Relaxed structures from a DFT study of Cl at the Σ13 (431)[-111] symmetric tilt grain boundary in fcc Cu

They can include metastable forms and reference structures, such as a clean host or a free molecule. Learned potentials proposed many of the starting structures, and made any amorphous part.

A slab (1 Cl and 204 Cu atoms), relaxed in r2SCAN with the first 30 atoms held:
205
Lattice="8.2576 5.2632 0 -2.0644 10.5264 0 0 0 36.46" pbc="T T F"
Cu -0.029 3.389 15.951
Cu 2.035 8.652 15.951
Cu 4.101 13.914 15.951
Cu 2.105 2.071 16.213
Cu 4.17 7.334 16.213
Cu 6.234 12.597 16.213
Cu 0.033 5.803 16.358
Cu 6.226 5.803 16.358
Cu 2.098 11.066 16.358
Cu -0.005 1.479 17.526
Cu 4.051 5.285 17.508
Cu 2.059 6.742 17.526
Cu -0.078 10.548 17.508
Cu 6.115 10.548 17.508
Cu 4.125 12.004 17.526
Cu 4.105 2.859 17.551
Cu 1.799 4.215 17.596
Cu -0.025 8.122 17.551
Cu 6.169 8.122 17.551
Cu 3.864 9.479 17.596
Cu 5.928 14.742 17.596
Cu 0.005 5.762 18.693
Cu 6.199 5.762 18.693
Cu 2.071 11.025 18.693
Cu 2.086 2.026 18.859
Cu 4.151 7.29 18.859
Cu 6.215 12.553 18.859
Cu -0.052 3.346 19.14
Cu 2.012 8.609 19.14
Cu 4.077 13.871 19.14
Cl 5.304 3.989 4.716
Cu 4.141 4.83 6.418
Cu 0.04 10.079 6.508
Cu 6.237 10.071 6.501
Cu 4.167 13.891 6.679
Cu 0.019 3.398 6.806
Cu 2.081 8.676 6.798
Cu 2.07 1.975 7.112
Cu 4.126 7.254 7.112
Cu 6.215 12.493 7.109
Cu 0.019 5.817 7.399
Cu 6.209 5.833 7.425
Cu 2.08 11.089 7.409
Cu 2.078 4.4 7.731
Cu 4.137 9.667 7.732
Cu 6.199 14.907 7.738
Cu 4.129 2.961 8.081
Cu 0.007 8.211 8.066
Cu 6.192 8.216 8.069
Cu 0.002 1.534 8.412
Cu 2.067 6.801 8.403
Cu 4.137 12.084 8.395
Cu 4.122 5.406 8.779
Cu -0.003 10.676 8.823
Cu 6.193 10.675 8.821
Cu 6.206 3.971 9.108
Cu 0.019 3.988 9.163
Cu 2.083 9.249 9.162
Cu 2.075 2.584 9.519
Cu 4.14 7.846 9.522
Cu 6.207 13.105 9.518
Cu 0.029 6.424 9.846
Cu 6.212 6.416 9.843
Cu 2.094 11.69 9.845
Cu 2.085 5.013 10.217
Cu 4.151 10.279 10.208
Cu 6.208 15.532 10.212
Cu 4.148 3.589 10.532
Cu 0.014 8.845 10.535
Cu 6.208 8.843 10.535
Cu 0.019 2.167 10.91
Cu 2.087 7.431 10.908
Cu 4.152 12.699 10.91
Cu 4.155 6.021 11.242
Cu 0.028 11.286 11.252
Cu 6.223 11.286 11.251
Cu 0.023 4.593 11.592
Cu 6.218 4.589 11.575
Cu 2.088 9.858 11.59
Cu 2.078 3.185 11.971
Cu 4.14 8.449 11.973
Cu 6.204 13.71 11.97
Cu 0.035 7.027 12.3
Cu 6.224 7.024 12.294
Cu 2.098 12.293 12.296
Cu 0.04 0.352 12.672
Cu 2.106 5.617 12.675
Cu 4.17 10.88 12.67
Cu 4.145 4.18 12.954
Cu 0.013 9.44 12.955
Cu 6.205 9.441 12.955
Cu 0.019 2.776 13.398
Cu 2.085 8.042 13.396
Cu 4.149 13.305 13.399
Cu 2.108 1.383 13.714
Cu 4.173 6.647 13.713
Cu 6.238 11.91 13.715
Cu 0.048 5.194 14.011
Cu 6.24 5.194 14.005
Cu 2.112 10.46 14.01
Cu 2.054 3.799 14.466
Cu 4.116 9.064 14.471
Cu 6.181 14.325 14.465
Cu 0.032 7.641 14.774
Cu 6.224 7.64 14.77
Cu 2.095 12.904 14.771
Cu 0.075 0.945 15.134
Cu 2.14 6.21 15.134
Cu 4.205 11.473 15.132
Cu 4.163 4.749 15.293
Cu 0.033 10.011 15.294
Cu 6.227 10.011 15.294
Cu 4.114 4.694 19.723
Cu -0.014 9.957 19.724
Cu 6.179 9.957 19.724
Cu 0.04 0.892 19.914
Cu 2.105 6.155 19.914
Cu 4.169 11.418 19.914
Cu 0.002 7.591 20.292
Cu 6.195 7.591 20.293
Cu 2.066 12.854 20.292
Cu 2.021 3.751 20.602
Cu 4.085 9.015 20.602
Cu 6.15 14.278 20.602
Cu 0.003 5.144 21.044
Cu 6.197 5.144 21.045
Cu 2.068 10.407 21.045
Cu 2.071 1.325 21.339
Cu 4.136 6.588 21.338
Cu 6.2 11.852 21.339
Cu -0.01 2.722 21.667
Cu 2.054 7.985 21.667
Cu 4.118 13.248 21.667
Cu 4.109 4.128 22.088
Cu -0.019 9.391 22.089
Cu 6.174 9.391 22.089
Cu 0.003 0.299 22.385
Cu 2.067 5.562 22.385
Cu 4.132 10.825 22.384
Cu -0.004 6.975 22.758
Cu 6.19 6.975 22.758
Cu 2.061 12.238 22.757
Cu 2.046 3.13 23.09
Cu 4.11 8.393 23.089
Cu 6.175 13.656 23.089
Cu -0.011 4.541 23.464
Cu 6.182 4.54 23.464
Cu 2.054 9.804 23.464
Cu 4.121 5.967 23.8
Cu -0.008 11.23 23.801
Cu 6.185 11.23 23.801
Cu -0.01 2.119 24.142
Cu 2.054 7.382 24.142
Cu 4.118 12.646 24.142
Cu 4.112 3.532 24.514
Cu -0.017 8.795 24.515
Cu 6.176 8.795 24.515
Cu 2.052 4.953 24.848
Cu 4.116 10.216 24.848
Cu 6.18 15.48 24.848
Cu -0.012 6.368 25.207
Cu 6.181 6.368 25.208
Cu 2.052 11.631 25.207
Cu 2.046 2.519 25.556
Cu 4.111 7.782 25.556
Cu 6.175 13.046 25.556
Cu -0.019 3.936 25.913
Cu 6.174 3.936 25.914
Cu 2.045 9.199 25.913
Cu 4.109 5.359 26.256
Cu -0.02 10.623 26.257
Cu 6.174 10.622 26.256
Cu -0.013 1.515 26.604
Cu 2.052 6.779 26.604
Cu 4.116 12.042 26.604
Cu 4.105 2.93 26.951
Cu -0.024 8.193 26.952
Cu 6.169 8.193 26.952
Cu 2.043 4.34 27.289
Cu 4.107 9.603 27.289
Cu 6.172 14.866 27.289
Cu -0.038 5.763 27.64
Cu 6.156 5.763 27.641
Cu 2.027 11.026 27.64
Cu 2.03 1.887 28.056
Cu 4.094 7.15 28.056
Cu 6.159 12.413 28.055
Cu -0.036 3.299 28.391
Cu 2.028 8.562 28.391
Cu 4.093 13.825 28.391
Cu 4.101 4.743 28.734
Cu -0.028 10.006 28.735
Cu 6.165 10.006 28.735
Cu -0.02 0.907 29.056
Cu 2.045 6.171 29.056
Cu 4.109 11.434 29.056
Cu -0.027 7.586 29.363
Cu 6.166 7.585 29.363
Cu 2.037 12.849 29.363
Cu 2.044 3.753 29.655
Cu 4.108 9.016 29.655
Cu 6.173 14.279 29.654
Cu 0.008 5.158 29.957
Cu 6.201 5.157 29.958
Cu 2.072 10.422 29.958

A slab (1 Cl and 204 Cu atoms), relaxed in r2SCAN with the first 30 atoms held:
205
Lattice="8.2576 5.2632 0 -2.0644 10.5264 0 0 0 36.46" pbc="T T F"
Cu -0.029 3.389 15.951
Cu 2.035 8.652 15.951
Cu 4.101 13.914 15.951
Cu 2.105 2.071 16.213
Cu 4.17 7.334 16.213
Cu 6.234 12.597 16.213
Cu 0.033 5.803 16.358
Cu 6.226 5.803 16.358
Cu 2.098 11.066 16.358
Cu -0.005 1.479 17.526
Cu 4.051 5.285 17.508
Cu 2.059 6.742 17.526
Cu -0.078 10.548 17.508
Cu 6.115 10.548 17.508
Cu 4.125 12.004 17.526
Cu 4.105 2.859 17.551
Cu 1.799 4.215 17.596
Cu -0.025 8.122 17.551
Cu 6.169 8.122 17.551
Cu 3.864 9.479 17.596
Cu 5.928 14.742 17.596
Cu 0.005 5.762 18.693
Cu 6.199 5.762 18.693
Cu 2.071 11.025 18.693
Cu 2.086 2.026 18.859
Cu 4.151 7.29 18.859
Cu 6.215 12.553 18.859
Cu -0.052 3.346 19.14
Cu 2.012 8.609 19.14
Cu 4.077 13.871 19.14
Cu 4.171 4.811 6.5
Cu 0.042 10.074 6.501
Cu 6.235 10.074 6.501
Cu 0.016 3.4 6.797
Cu 2.08 8.664 6.797
Cu 4.144 13.927 6.798
Cu 2.07 1.974 7.096
Cu 4.135 7.238 7.096
Cu 6.199 12.501 7.097
Cu 0.016 5.821 7.394
Cu 6.21 5.821 7.393
Cu 2.081 11.084 7.394
Cu 2.071 4.393 7.724
Cu 4.135 9.656 7.725
Cu 6.2 14.919 7.725
Cu 4.127 2.948 8.061
Cu -0.002 8.211 8.061
Cu 6.191 8.211 8.061
Cu 0 1.537 8.405
Cu 2.065 6.8 8.404
Cu 4.129 12.064 8.405
Cu 4.126 5.416 8.817
Cu -0.003 10.679 8.817
Cu 6.19 10.679 8.817
Cu 0.013 3.988 9.158
Cu 6.206 3.988 9.158
Cu 2.078 9.251 9.158
Cu 2.074 2.583 9.515
Cu 4.138 7.846 9.514
Cu 6.202 13.109 9.515
Cu 0.024 6.425 9.844
Cu 6.218 6.425 9.844
Cu 2.088 11.689 9.845
Cu 2.082 5.009 10.208
Cu 4.146 10.272 10.209
Cu 6.211 15.535 10.208
Cu 4.141 3.582 10.531
Cu 0.012 8.845 10.531
Cu 6.205 8.845 10.531
Cu 0.02 2.17 10.909
Cu 2.084 7.433 10.908
Cu 4.149 12.696 10.908
Cu 4.155 6.024 11.251
Cu 0.026 11.287 11.251
Cu 6.22 11.287 11.251
Cu 0.022 4.594 11.589
Cu 6.215 4.594 11.589
Cu 2.087 9.857 11.589
Cu 2.075 3.185 11.972
Cu 4.139 8.448 11.972
Cu 6.203 13.711 11.972
Cu 0.032 7.028 12.297
Cu 6.225 7.028 12.297
Cu 2.096 12.291 12.298
Cu 0.04 0.353 12.67
Cu 2.104 5.617 12.669
Cu 4.168 10.88 12.67
Cu 4.141 4.178 12.953
Cu 0.012 9.441 12.953
Cu 6.205 9.441 12.953
Cu 0.019 2.778 13.398
Cu 2.083 8.041 13.398
Cu 4.147 13.304 13.397
Cu 2.108 1.384 13.716
Cu 4.172 6.647 13.715
Cu 6.237 11.909 13.715
Cu 0.047 5.196 14.009
Cu 6.24 5.195 14.009
Cu 2.111 10.458 14.01
Cu 2.053 3.8 14.466
Cu 4.117 9.063 14.467
Cu 6.181 14.326 14.467
Cu 0.03 7.641 14.771
Cu 6.224 7.64 14.771
Cu 2.095 12.904 14.772
Cu 0.075 0.946 15.132
Cu 2.14 6.209 15.132
Cu 4.204 11.473 15.132
Cu 4.162 4.747 15.293
Cu 0.032 10.011 15.293
Cu 6.226 10.01 15.293
Cu 4.115 4.692 19.727
Cu -0.014 9.958 19.725
Cu 6.178 9.955 19.723
Cu 0.041 0.891 19.914
Cu 2.105 6.154 19.914
Cu 4.169 11.418 19.915
Cu 0.001 7.591 20.292
Cu 6.196 7.59 20.293
Cu 2.066 12.854 20.294
Cu 2.022 3.751 20.6
Cu 4.085 9.015 20.602
Cu 6.15 14.278 20.604
Cu 0.004 5.144 21.043
Cu 6.197 5.142 21.042
Cu 2.069 10.408 21.045
Cu 2.072 1.325 21.341
Cu 4.136 6.587 21.338
Cu 6.201 11.85 21.335
Cu -0.009 2.721 21.666
Cu 2.054 7.985 21.665
Cu 4.118 13.245 21.669
Cu 4.109 4.126 22.097
Cu -0.018 9.392 22.089
Cu 6.174 9.389 22.086
Cu 0.004 0.299 22.386
Cu 2.068 5.56 22.383
Cu 4.132 10.825 22.386
Cu -0.004 6.975 22.756
Cu 6.19 6.971 22.757
Cu 2.062 12.238 22.761
Cu 2.048 3.132 23.089
Cu 4.11 8.392 23.088
Cu 6.175 13.655 23.088
Cu -0.01 4.539 23.461
Cu 6.182 4.537 23.459
Cu 2.055 9.805 23.464
Cu 4.12 5.966 23.8
Cu -0.006 11.232 23.804
Cu 6.186 11.228 23.797
Cu -0.008 2.12 24.143
Cu 2.054 7.381 24.137
Cu 4.117 12.642 24.147
Cu 4.113 3.523 24.537
Cu -0.016 8.796 24.514
Cu 6.178 8.792 24.509
Cu 2.052 4.954 24.849
Cu 4.116 10.215 24.849
Cu 6.181 15.478 24.846
Cu -0.012 6.366 25.202
Cu 6.182 6.364 25.205
Cu 2.054 11.631 25.219
Cu 2.052 2.523 25.554
Cu 4.11 7.783 25.554
Cu 6.174 13.042 25.553
Cu -0.017 3.937 25.911
Cu 2.045 9.2 25.909
Cu 4.107 14.458 25.908
Cu 4.109 5.353 26.248
Cu -0.014 10.626 26.256
Cu 6.175 10.619 26.251
Cu -0.011 1.515 26.6
Cu 2.053 6.785 26.603
Cu 4.113 12.038 26.607
Cu -0.021 8.187 26.944
Cu 6.171 8.19 26.945
Cu 4.104 2.91 27.016
Cu 2.046 4.342 27.29
Cu 4.103 9.598 27.286
Cu 6.172 14.861 27.281
Cu -0.035 5.766 27.637
Cu 6.159 5.758 27.633
Cu 2.028 11.021 27.678
Cu 2.034 1.896 28.044
Cu 4.096 7.14 28.04
Cu 6.164 12.411 28.056
Cu -0.035 3.301 28.387
Cu 2.037 8.585 28.401
Cu 4.096 13.82 28.382
Cu 4.101 4.754 28.725
Cu -0.028 10.001 28.708
Cu 6.17 9.995 28.725
Cu -0.013 0.905 29.043
Cu 4.119 11.406 29.02
Cu 2.043 6.184 29.051
Cu -0.019 7.597 29.358
Cu 6.174 7.575 29.354
Cu 2.038 12.895 29.471
Cu 4.124 8.986 29.64
Cu 6.178 14.281 29.646
Cu 2.022 3.78 29.652
Cu 6.207 5.155 29.95
Cu -0.004 5.175 29.956
Cu 2.067 10.349 30.056
Cl 1.872 11.975 31.554

A slab (1 Cl and 203 Cu atoms), relaxed in r2SCAN with the first 30 atoms held:
204
Lattice="8.2576 5.2632 0 -2.0644 10.5264 0 0 0 36.46" pbc="T T F"
Cu -0.029 3.389 15.951
Cu 2.035 8.652 15.951
Cu 4.101 13.914 15.951
Cu 2.105 2.071 16.213
Cu 4.17 7.334 16.213
Cu 6.234 12.597 16.213
Cu 0.033 5.803 16.358
Cu 6.226 5.803 16.358
Cu 2.098 11.066 16.358
Cu -0.005 1.479 17.526
Cu 4.051 5.285 17.508
Cu 2.059 6.742 17.526
Cu -0.078 10.548 17.508
Cu 6.115 10.548 17.508
Cu 4.125 12.004 17.526
Cu 4.105 2.859 17.551
Cu 1.799 4.215 17.596
Cu -0.025 8.122 17.551
Cu 6.169 8.122 17.551
Cu 3.864 9.479 17.596
Cu 5.928 14.742 17.596
Cu 0.005 5.762 18.693
Cu 6.199 5.762 18.693
Cu 2.071 11.025 18.693
Cu 2.086 2.026 18.859
Cu 4.151 7.29 18.859
Cu 6.215 12.553 18.859
Cu -0.052 3.346 19.14
Cu 2.012 8.609 19.14
Cu 4.077 13.871 19.14
Cu 4.17 4.811 6.501
Cu 0.041 10.074 6.502
Cu 6.234 10.074 6.501
Cu 0.015 3.4 6.798
Cu 2.079 8.663 6.798
Cu 4.144 13.927 6.798
Cu 2.07 1.974 7.098
Cu 4.134 7.237 7.097
Cu 6.199 12.501 7.096
Cu 0.016 5.821 7.394
Cu 6.209 5.821 7.395
Cu 2.08 11.084 7.395
Cu 2.071 4.392 7.725
Cu 4.135 9.656 7.725
Cu 6.199 14.919 7.726
Cu 4.126 2.948 8.062
Cu -0.003 8.211 8.062
Cu 6.19 8.21 8.062
Cu -0.001 1.537 8.406
Cu 2.064 6.8 8.405
Cu 4.128 12.063 8.405
Cu 4.125 5.415 8.817
Cu -0.004 10.678 8.818
Cu 6.19 10.679 8.817
Cu 0.013 3.987 9.159
Cu 6.206 3.987 9.159
Cu 2.077 9.251 9.158
Cu 2.073 2.582 9.516
Cu 4.137 7.845 9.515
Cu 6.202 13.108 9.515
Cu 0.024 6.425 9.845
Cu 6.217 6.425 9.845
Cu 2.088 11.688 9.845
Cu 2.082 5.008 10.209
Cu 4.146 10.272 10.209
Cu 6.21 15.535 10.209
Cu 4.14 3.582 10.531
Cu 0.012 8.845 10.532
Cu 6.205 8.845 10.531
Cu 0.019 2.169 10.909
Cu 2.084 7.432 10.909
Cu 4.148 12.696 10.91
Cu 4.155 6.023 11.251
Cu 0.026 11.286 11.252
Cu 6.219 11.286 11.251
Cu 0.022 4.594 11.589
Cu 6.215 4.593 11.59
Cu 2.086 9.857 11.589
Cu 2.074 3.184 11.973
Cu 4.138 8.447 11.972
Cu 6.203 13.71 11.972
Cu 0.031 7.027 12.298
Cu 6.224 7.027 12.298
Cu 2.095 12.291 12.298
Cu 0.039 0.353 12.67
Cu 2.104 5.616 12.67
Cu 4.168 10.879 12.67
Cu 4.141 4.177 12.953
Cu 0.012 9.441 12.953
Cu 6.205 9.441 12.953
Cu 0.018 2.778 13.398
Cu 2.083 8.041 13.398
Cu 4.147 13.304 13.4
Cu 2.107 1.383 13.716
Cu 4.172 6.645 13.716
Cu 6.236 11.909 13.716
Cu 0.046 5.195 14.009
Cu 6.239 5.195 14.01
Cu 2.11 10.458 14.009
Cu 2.052 3.799 14.467
Cu 4.116 9.062 14.466
Cu 6.181 14.326 14.467
Cu 0.03 7.641 14.772
Cu 6.224 7.64 14.771
Cu 2.094 12.903 14.771
Cu 0.075 0.945 15.132
Cu 2.139 6.209 15.133
Cu 4.204 11.471 15.132
Cu 4.161 4.746 15.294
Cu 0.032 10.011 15.293
Cu 6.226 10.009 15.293
Cu 4.116 4.694 19.725
Cu -0.014 9.959 19.724
Cu 6.18 9.957 19.726
Cu 0.04 0.896 19.917
Cu 2.106 6.154 19.913
Cu 4.169 11.42 19.913
Cu 0.002 7.592 20.29
Cu 6.196 7.592 20.291
Cu 2.066 12.855 20.295
Cu 2.021 3.751 20.601
Cu 4.087 9.017 20.601
Cu 6.15 14.282 20.597
Cu 0.004 5.145 21.043
Cu 6.198 5.148 21.046
Cu 2.069 10.409 21.042
Cu 2.072 1.325 21.339
Cu 4.137 6.589 21.339
Cu 6.201 11.854 21.335
Cu -0.01 2.722 21.676
Cu 2.054 7.986 21.661
Cu 4.12 13.252 21.666
Cu 4.112 4.13 22.09
Cu -0.019 9.392 22.086
Cu 6.175 9.391 22.09
Cu 0.004 0.301 22.388
Cu 2.069 5.561 22.383
Cu 4.133 10.831 22.379
Cu -0.003 6.976 22.753
Cu 6.191 6.98 22.759
Cu 2.062 12.241 22.759
Cu 2.046 3.13 23.087
Cu 4.111 8.396 23.084
Cu 6.176 13.661 23.084
Cu -0.011 4.541 23.462
Cu 6.186 4.546 23.466
Cu 2.055 9.805 23.459
Cu 4.124 5.971 23.802
Cu -0.008 11.23 23.799
Cu 6.186 11.233 23.794
Cu 2.055 7.383 24.132
Cu 4.119 12.653 24.142
Cu -0.011 2.113 24.163
Cu 4.115 3.537 24.517
Cu -0.017 8.796 24.509
Cu 6.176 8.799 24.522
Cu 2.055 4.954 24.846
Cu 4.116 10.221 24.835
Cu 6.182 15.48 24.858
Cu -0.011 6.37 25.201
Cu 6.186 6.372 25.211
Cu 2.051 11.634 25.204
Cu 4.111 7.79 25.546
Cu 6.175 13.052 25.549
Cu 2.044 2.517 25.55
Cu -0.02 3.932 25.903
Cu 6.181 3.95 25.914
Cu 2.047 9.2 25.902
Cu -0.026 10.62 26.249
Cu 4.122 5.371 26.258
Cu 6.177 10.634 26.256
Cu 2.054 6.783 26.593
Cu 4.119 12.044 26.592
Cu -0.023 1.496 26.658
Cu 4.109 2.933 26.944
Cu -0.027 8.192 26.94
Cu 6.169 8.187 26.952
Cu 2.044 4.341 27.275
Cu 4.111 9.615 27.275
Cu 6.16 14.868 27.329
Cu -0.032 5.759 27.626
Cu 2.028 11.025 27.629
Cu 6.161 5.752 27.701
Cu 2.029 1.885 28.038
Cu 4.101 7.155 28.042
Cu 6.164 12.444 28.062
Cu -0.033 3.313 28.376
Cu 2.038 8.561 28.378
Cu 4.097 13.855 28.365
Cu 4.113 4.745 28.697
Cu -0.014 9.988 28.693
Cu 6.17 10.039 28.724
Cu 2.061 6.168 29.044
Cu 4.112 11.461 29.042
Cu -0.033 0.942 29.117
Cu -0.002 7.565 29.339
Cu 6.148 7.644 29.328
Cu 2.036 12.847 29.332
Cu 2.059 3.755 29.635
Cu 4.106 9.04 29.639
Cu 6.191 14.212 29.718
Cu 0.024 5.155 29.95
Cu 2.077 10.428 29.941
Cl 7.939 5.316 31.199

A slab (1 Cl and 203 Cu atoms), relaxed in r2SCAN with the first 30 atoms held:
204
Lattice="8.2576 5.2632 0 -2.0644 10.5264 0 0 0 36.46" pbc="T T F"
Cu -0.029 3.389 15.951
Cu 2.035 8.652 15.951
Cu 4.101 13.914 15.951
Cu 2.105 2.071 16.213
Cu 4.17 7.334 16.213
Cu 6.234 12.597 16.213
Cu 0.033 5.803 16.358
Cu 6.226 5.803 16.358
Cu 2.098 11.066 16.358
Cu -0.005 1.479 17.526
Cu 4.051 5.285 17.508
Cu 2.059 6.742 17.526
Cu -0.078 10.548 17.508
Cu 6.115 10.548 17.508
Cu 4.125 12.004 17.526
Cu 4.105 2.859 17.551
Cu 1.799 4.215 17.596
Cu -0.025 8.122 17.551
Cu 6.169 8.122 17.551
Cu 3.864 9.479 17.596
Cu 5.928 14.742 17.596
Cu 0.005 5.762 18.693
Cu 6.199 5.762 18.693
Cu 2.071 11.025 18.693
Cu 2.086 2.026 18.859
Cu 4.151 7.29 18.859
Cu 6.215 12.553 18.859
Cu -0.052 3.346 19.14
Cu 2.012 8.609 19.14
Cu 4.077 13.871 19.14
Cl 5.298 3.975 4.716
Cu 4.143 4.827 6.418
Cu 0.04 10.077 6.509
Cu 6.238 10.068 6.501
Cu 4.168 13.888 6.679
Cu 0.02 3.397 6.807
Cu 2.082 8.673 6.799
Cu 2.071 1.973 7.113
Cu 4.127 7.251 7.112
Cu 6.217 12.491 7.109
Cu 0.02 5.815 7.399
Cu 6.21 5.83 7.426
Cu 2.081 11.087 7.41
Cu 2.079 4.398 7.731
Cu 4.138 9.665 7.732
Cu 6.199 14.904 7.738
Cu 4.13 2.958 8.082
Cu 0.007 8.209 8.066
Cu 6.192 8.214 8.069
Cu 0.002 1.531 8.412
Cu 2.067 6.799 8.403
Cu 4.138 12.082 8.395
Cu 4.122 5.403 8.779
Cu -0.003 10.674 8.824
Cu 6.194 10.672 8.821
Cu 6.207 3.969 9.108
Cu 0.019 3.986 9.164
Cu 2.083 9.247 9.163
Cu 2.076 2.582 9.519
Cu 4.141 7.843 9.521
Cu 6.208 13.104 9.518
Cu 0.03 6.422 9.846
Cu 6.212 6.414 9.844
Cu 2.095 11.688 9.846
Cu 2.085 5.011 10.217
Cu 4.151 10.277 10.208
Cu 6.208 15.53 10.213
Cu 4.149 3.587 10.533
Cu 0.014 8.843 10.536
Cu 6.208 8.841 10.536
Cu 0.02 2.165 10.91
Cu 2.087 7.429 10.908
Cu 4.152 12.697 10.91
Cu 4.155 6.019 11.242
Cu 0.027 11.284 11.252
Cu 6.223 11.285 11.252
Cu 0.023 4.592 11.593
Cu 6.218 4.588 11.575
Cu 2.088 9.857 11.59
Cu 2.078 3.184 11.971
Cu 4.14 8.448 11.972
Cu 6.204 13.709 11.97
Cu 0.035 7.026 12.301
Cu 6.224 7.023 12.294
Cu 2.098 12.292 12.296
Cu 0.04 0.351 12.673
Cu 2.107 5.616 12.675
Cu 4.17 10.879 12.67
Cu 4.145 4.179 12.954
Cu 0.013 9.439 12.956
Cu 6.205 9.439 12.956
Cu 0.02 2.775 13.398
Cu 2.085 8.041 13.396
Cu 4.149 13.304 13.399
Cu 2.108 1.382 13.715
Cu 4.173 6.646 13.713
Cu 6.238 11.909 13.716
Cu 0.048 5.193 14.011
Cu 6.24 5.193 14.005
Cu 2.112 10.459 14.01
Cu 2.054 3.798 14.466
Cu 4.117 9.063 14.47
Cu 6.182 14.325 14.465
Cu 0.032 7.64 14.773
Cu 6.224 7.639 14.77
Cu 2.096 12.903 14.771
Cu 0.075 0.944 15.134
Cu 2.141 6.209 15.134
Cu 4.205 11.472 15.132
Cu 4.163 4.748 15.293
Cu 0.033 10.01 15.295
Cu 6.227 10.009 15.294
Cu 4.114 4.693 19.724
Cu -0.014 9.958 19.724
Cu 6.179 9.955 19.724
Cu 0.04 0.892 19.916
Cu 2.105 6.154 19.914
Cu 4.169 11.418 19.913
Cu 0.002 7.591 20.291
Cu 6.195 7.59 20.294
Cu 2.066 12.854 20.293
Cu 2.022 3.751 20.605
Cu 4.086 9.014 20.602
Cu 6.15 14.279 20.6
Cu 0.004 5.143 21.044
Cu 6.197 5.145 21.045
Cu 2.068 10.408 21.045
Cu 2.072 1.325 21.338
Cu 4.136 6.588 21.339
Cu 6.201 11.851 21.337
Cu -0.01 2.72 21.668
Cu 2.054 7.985 21.663
Cu 4.119 13.249 21.666
Cu 4.111 4.128 22.09
Cu -0.019 9.39 22.086
Cu 6.174 9.39 22.09
Cu 0.003 0.298 22.387
Cu 2.067 5.561 22.385
Cu 4.132 10.827 22.38
Cu -0.004 6.974 22.755
Cu 6.189 6.974 22.76
Cu 2.062 12.24 22.758
Cu 2.047 3.129 23.092
Cu 4.11 8.394 23.086
Cu 6.175 13.656 23.086
Cu -0.01 4.538 23.462
Cu 6.183 4.542 23.465
Cu 2.054 9.804 23.463
Cu 4.122 5.967 23.803
Cu -0.008 11.229 23.797
Cu 6.186 11.231 23.799
Cu -0.011 2.117 24.144
Cu 2.054 7.382 24.137
Cu 4.119 12.648 24.142
Cu 4.114 3.534 24.52
Cu -0.017 8.794 24.509
Cu 6.176 8.793 24.518
Cu 2.055 4.953 24.849
Cu 4.116 10.219 24.841
Cu 6.18 15.477 24.85
Cu -0.01 6.366 25.201
Cu 6.181 6.364 25.216
Cu 2.052 11.633 25.206
Cu 4.109 7.785 25.55
Cu 2.046 2.517 25.557
Cu 6.176 13.048 25.553
Cu -0.019 3.934 25.912
Cu 6.175 3.943 25.916
Cu 2.046 9.198 25.907
Cu 4.121 5.365 26.264
Cu -0.023 10.619 26.252
Cu 6.175 10.622 26.253
Cu -0.022 1.511 26.6
Cu 2.053 6.779 26.598
Cu 4.116 12.044 26.599
Cu -0.023 8.193 26.944
Cu 6.167 8.182 26.949
Cu 4.109 2.931 26.954
Cu 2.042 4.34 27.284
Cu 4.109 9.608 27.281
Cu 6.158 14.868 27.295
Cu -0.034 5.764 27.634
Cu 2.025 11.02 27.632
Cu 6.159 5.738 27.718
Cu 2.028 1.885 28.048
Cu 4.101 7.149 28.047
Cu 6.156 12.411 28.046
Cu -0.031 3.293 28.389
Cu 2.032 8.561 28.383
Cu 4.099 13.856 28.393
Cu 4.108 4.741 28.711
Cu -0.023 10.007 28.733
Cu 6.17 10.021 28.73
Cu -0.032 0.888 29.017
Cu 4.109 11.45 29.049
Cu 2.057 6.17 29.05
Cu 6.167 7.616 29.327
Cu 2.034 12.84 29.344
Cu -0.012 7.577 29.357
Cu 2.056 3.752 29.645
Cu 4.109 9.024 29.643
Cu 6.202 14.257 29.619
Cu 0.021 5.152 29.951
Cu 2.078 10.421 29.951
